Relaxed surfaces of ZrTh3Li8Te12 (C2)

Miller indices refer to the conventional cell with roughly a = 8.7 Å, b = 26.4 Å, c = 7.5 Å, beta = 125.5°. A slab's termination, or an adsorbate's site, needn't be the most stable one. Unless it was free, the lattice is the bulk crystal's, which may come from another functional.

A (001) slab (16 Li, 24 Te, 6 Th and 2 Zr atoms), relaxed in r2SCAN with the first 24 atoms held:
48
Lattice="8.6432 0 0 -4.3216 13.1671 0 0 0 25.0066" pbc="T T F"
Te 4.157 5.494 6.524
Te -0.056 9.747 6.519
Te 0.067 1.106 6.641
Te 4.417 1.08 6.603
Te 4.317 9.962 6.603
Th -2.344 7.583 6.811
Th -2.021 12.12 6.793
Li 2.406 3.112 6.925
Li 6.151 3.462 6.924
Te -0.092 5.464 6.852
Li 2.078 7.475 6.877
Li 2.206 12.284 6.859
Te 2.048 7.539 9.726
Te 2.075 12.114 9.721
Li 4.261 0.993 9.763
Th -0.06 1.223 9.763
Te 2.077 3.451 9.768
Te 6.446 3.451 9.759
Zr -0.06 5.501 9.763
Li 4.261 5.534 9.763
Te -2.169 7.539 9.801
Li -0.06 9.69 9.763
Li 4.261 10.138 9.763
Te -2.195 12.114 9.805
Te -0.151 5.46 12.719
Te 4.139 1.13 12.793
Te 4.33 5.446 12.779
Th 2.038 7.64 12.847
Te -0.169 9.855 12.839
Te 4.273 9.865 12.776
Te -0.083 1.134 12.903
Th 2.058 12.059 12.861
Li 6.399 3.172 12.969
Li 2.032 3.466 12.981
Li -2.211 7.568 13.232
Li -2.342 12.148 13.271
Zr 4.412 5.504 15.546
Li -0.199 0.821 15.728
Li -0.119 5.57 15.691
Li 4.446 9.503 15.651
Li -0.343 10.305 15.665
Th 4.022 1.174 15.812
Te 2.282 7.455 15.925
Te 6.266 3.336 16.045
Te 1.926 12.135 15.977
Te 2.157 3.579 16.06
Te -2.281 7.439 16.092
Te -2.395 12.147 16.158

A (001) slab (16 Li, 24 Te, 6 Th and 2 Zr atoms), relaxed in r2SCAN with the first 24 atoms held:
48
Lattice="8.6432 0 0 -4.3216 13.1671 0 0 0 25.0066" pbc="T T F"
Te 6.243 3.33 6.407
Te 2.131 3.56 6.405
Te -2.257 7.458 6.436
Te -2.398 12.129 6.472
Te 2.251 7.479 6.574
Te 1.933 12.155 6.56
Th 3.997 1.166 6.687
Li -0.177 0.856 6.762
Li -0.138 5.527 6.755
Zr 4.409 5.54 6.789
Li 4.481 9.533 6.827
Li -0.333 10.289 6.826
Te 4.292 5.456 9.54
Te -0.061 1.133 9.624
Te -0.137 9.85 9.646
Te 4.202 1.133 9.722
Li 6.392 3.202 9.673
Li 2.07 3.442 9.673
Li -2.251 7.585 9.673
Th 2.07 7.611 9.673
Te 4.278 9.85 9.7
Th 2.07 12.057 9.673
Li -2.251 12.166 9.673
Te -0.151 5.456 9.805
Te 6.441 3.427 12.691
Te 2.086 3.459 12.717
Te -2.212 7.537 12.658
Te -2.118 12.123 12.696
Th -0.054 1.218 12.763
Zr -0.037 5.478 12.771
Te 2.027 7.545 12.789
Li -0.048 9.664 12.828
Li 4.317 10.142 12.817
Te 2.12 12.088 12.803
Li 4.385 1.003 13.111
Li 4.215 5.514 13.206
Li 2.405 3.096 15.584
Li 6.169 3.48 15.558
Li 2.055 7.459 15.629
Th -2.334 7.599 15.648
Te -0.11 5.448 15.673
Th -2.004 12.112 15.705
Li 2.246 12.29 15.656
Te 0.097 1.11 15.883
Te 4.332 9.971 15.929
Te 4.44 1.079 16.01
Te -0.042 9.735 15.995
Te 4.164 5.502 16.074

A (001) slab with CO added as an adsorbate (1 C, 16 Li, 1 O, 24 Te, 6 Th and 2 Zr atoms), relaxed in r2SCAN with the first 24 atoms held:
50
Lattice="8.6432 0 0 -4.3216 13.1671 0 0 0 25.0066" pbc="T T F"
Te 4.157 5.494 6.524
Te -0.056 9.747 6.519
Te 0.067 1.106 6.641
Te 4.417 1.08 6.603
Te 4.317 9.962 6.603
Th -2.344 7.583 6.811
Th -2.021 12.12 6.793
Li 2.406 3.112 6.925
Li 6.151 3.462 6.924
Te -0.092 5.464 6.852
Li 2.078 7.475 6.877
Li 2.206 12.284 6.859
Te 2.048 7.539 9.726
Te 2.075 12.114 9.721
Li 4.261 0.993 9.763
Th -0.06 1.223 9.763
Te 2.077 3.451 9.768
Te 6.446 3.451 9.759
Zr -0.06 5.501 9.763
Li 4.261 5.534 9.763
Te -2.169 7.539 9.801
Li -0.06 9.69 9.763
Li 4.261 10.138 9.763
Te -2.195 12.114 9.805
Te -0.148 5.459 12.722
Te 4.147 1.121 12.785
Te 4.316 5.419 12.753
Th 2.087 7.602 12.845
Te -0.139 9.827 12.849
Te 4.292 9.86 12.771
Te -0.09 1.137 12.902
Li 6.388 3.208 12.9
Li 2.035 3.465 12.945
Th 2.064 12.044 12.858
Li -2.249 7.522 13.176
Li -2.337 12.137 13.233
Zr 4.466 5.513 15.608
Li 4.482 9.544 15.641
Li -0.169 0.811 15.723
Li -0.042 5.587 15.687
Li -0.302 10.318 15.657
Th 4.002 1.158 15.799
Te 2.301 7.495 15.939
Te 2.13 3.555 16.008
Te 1.934 12.152 15.977
Te 6.256 3.324 16.116
Te -2.229 7.459 16.083
Te -2.394 12.118 16.144
C 4.125 5.537 17.918
O 3.979 5.554 19.041

A (001) slab with CO added as an adsorbate (1 C, 16 Li, 1 O, 24 Te, 6 Th and 2 Zr atoms), relaxed in r2SCAN with the first 24 atoms held:
50
Lattice="8.6432 0 0 -4.3216 13.1671 0 0 0 25.0066" pbc="T T F"
Te 4.157 5.494 6.524
Te -0.056 9.747 6.519
Te 0.067 1.106 6.641
Te 4.417 1.08 6.603
Te 4.317 9.962 6.603
Th -2.344 7.583 6.811
Th -2.021 12.12 6.793
Li 2.406 3.112 6.925
Li 6.151 3.462 6.924
Te -0.092 5.464 6.852
Li 2.078 7.475 6.877
Li 2.206 12.284 6.859
Te 2.048 7.539 9.726
Te 2.075 12.114 9.721
Li 4.261 0.993 9.763
Th -0.06 1.223 9.763
Te 2.077 3.451 9.768
Te 6.446 3.451 9.759
Zr -0.06 5.501 9.763
Li 4.261 5.534 9.763
Te -2.169 7.539 9.801
Li -0.06 9.69 9.763
Li 4.261 10.138 9.763
Te -2.195 12.114 9.805
Te 4.136 1.142 12.727
Te -0.149 5.46 12.725
Te 4.322 5.452 12.79
Th 2.033 7.653 12.848
Te -0.18 9.859 12.84
Te 4.258 9.88 12.776
Te -0.088 1.145 12.907
Li 6.379 3.16 12.93
Li 2.026 3.449 12.895
Th 2.033 12.081 12.858
Li -2.225 7.573 13.227
Li -2.353 12.162 13.244
Zr 4.406 5.526 15.556
Li -0.244 0.815 15.733
Li -0.131 5.601 15.71
Li 4.426 9.54 15.65
Li -0.368 10.321 15.67
Th 3.984 1.189 15.798
Te 2.273 7.475 15.925
Te 1.895 12.145 15.979
Te 6.245 3.35 16.067
Te 2.155 3.615 16.136
Te -2.294 7.466 16.097
Te -2.429 12.159 16.171
C 3.935 1.752 18.485
O 3.898 2.04 19.575

A (001) slab with CO added as an adsorbate (1 C, 16 Li, 1 O, 24 Te, 6 Th and 2 Zr atoms), relaxed in r2SCAN with the first 24 atoms held:
50
Lattice="8.6432 0 0 -4.3216 13.1671 0 0 0 25.0066" pbc="T T F"
Te 6.243 3.33 6.407
Te 2.131 3.56 6.405
Te -2.257 7.458 6.436
Te -2.398 12.129 6.472
Te 2.251 7.479 6.574
Te 1.933 12.155 6.56
Th 3.997 1.166 6.687
Li -0.177 0.856 6.762
Li -0.138 5.527 6.755
Zr 4.409 5.54 6.789
Li 4.481 9.533 6.827
Li -0.333 10.289 6.826
Te 4.292 5.456 9.54
Te -0.061 1.133 9.624
Te -0.137 9.85 9.646
Te 4.202 1.133 9.722
Li 6.392 3.202 9.673
Li 2.07 3.442 9.673
Li -2.251 7.585 9.673
Th 2.07 7.611 9.673
Te 4.278 9.85 9.7
Th 2.07 12.057 9.673
Li -2.251 12.166 9.673
Te -0.151 5.456 9.805
Te -2.223 7.557 12.63
Te 6.421 3.433 12.693
Te 2.061 3.484 12.729
Te -2.134 12.123 12.713
Th -0.058 1.235 12.761
Zr -0.093 5.517 12.773
Te 2.017 7.554 12.795
Li -0.059 9.665 12.815
Li 4.286 10.145 12.807
Te 2.108 12.101 12.805
Li 4.361 1.008 13.118
Li 4.207 5.526 13.174
Li 2.362 3.068 15.584
Li 6.164 3.465 15.554
Li 2.007 7.491 15.634
Te -0.13 5.455 15.679
Th -2.38 7.62 15.672
Th -2.03 12.122 15.722
Li 2.227 12.293 15.661
Te 0.072 1.124 15.888
Te 4.42 1.083 16.022
Te -0.075 9.743 16.042
Te 4.293 9.995 15.969
Te 4.127 5.503 16.088
C -2.098 6.679 18.228
O -1.984 6.218 19.252

A (001) slab with CO added as an adsorbate (1 C, 16 Li, 1 O, 24 Te, 6 Th and 2 Zr atoms), relaxed in r2SCAN with the first 24 atoms held:
50
Lattice="8.6432 0 0 -4.3216 13.1671 0 0 0 25.0066" pbc="T T F"
Te 4.157 5.494 6.524
Te -0.056 9.747 6.519
Te 0.067 1.106 6.641
Te 4.417 1.08 6.603
Te 4.317 9.962 6.603
Th -2.344 7.583 6.811
Th -2.021 12.12 6.793
Li 2.406 3.112 6.925
Li 6.151 3.462 6.924
Te -0.092 5.464 6.852
Li 2.078 7.475 6.877
Li 2.206 12.284 6.859
Te 2.048 7.539 9.726
Te 2.075 12.114 9.721
Li 4.261 0.993 9.763
Th -0.06 1.223 9.763
Te 2.077 3.451 9.768
Te 6.446 3.451 9.759
Zr -0.06 5.501 9.763
Li 4.261 5.534 9.763
Te -2.169 7.539 9.801
Li -0.06 9.69 9.763
Li 4.261 10.138 9.763
Te -2.195 12.114 9.805
Te -0.147 5.459 12.719
Te 4.134 1.133 12.798
Te 4.33 5.452 12.776
Th 2.036 7.648 12.845
Te -0.175 9.856 12.839
Te 4.264 9.873 12.773
Te -0.086 1.137 12.903
Th 2.043 12.071 12.86
Li 6.388 3.163 12.954
Li 2.037 3.454 12.979
Li -2.216 7.564 13.227
Li -2.337 12.162 13.257
Zr 4.411 5.509 15.541
Li 4.438 9.509 15.639
Li -0.208 0.814 15.717
Li -0.123 5.571 15.684
Li -0.35 10.302 15.66
Th 4.015 1.175 15.846
Te 2.281 7.46 15.923
Te 6.269 3.343 16.032
Te 1.923 12.131 15.98
Te 2.157 3.589 16.073
Te -2.285 7.446 16.095
Te -2.405 12.144 16.157
O 4.188 1.152 18.703
C 4.243 1.145 19.833
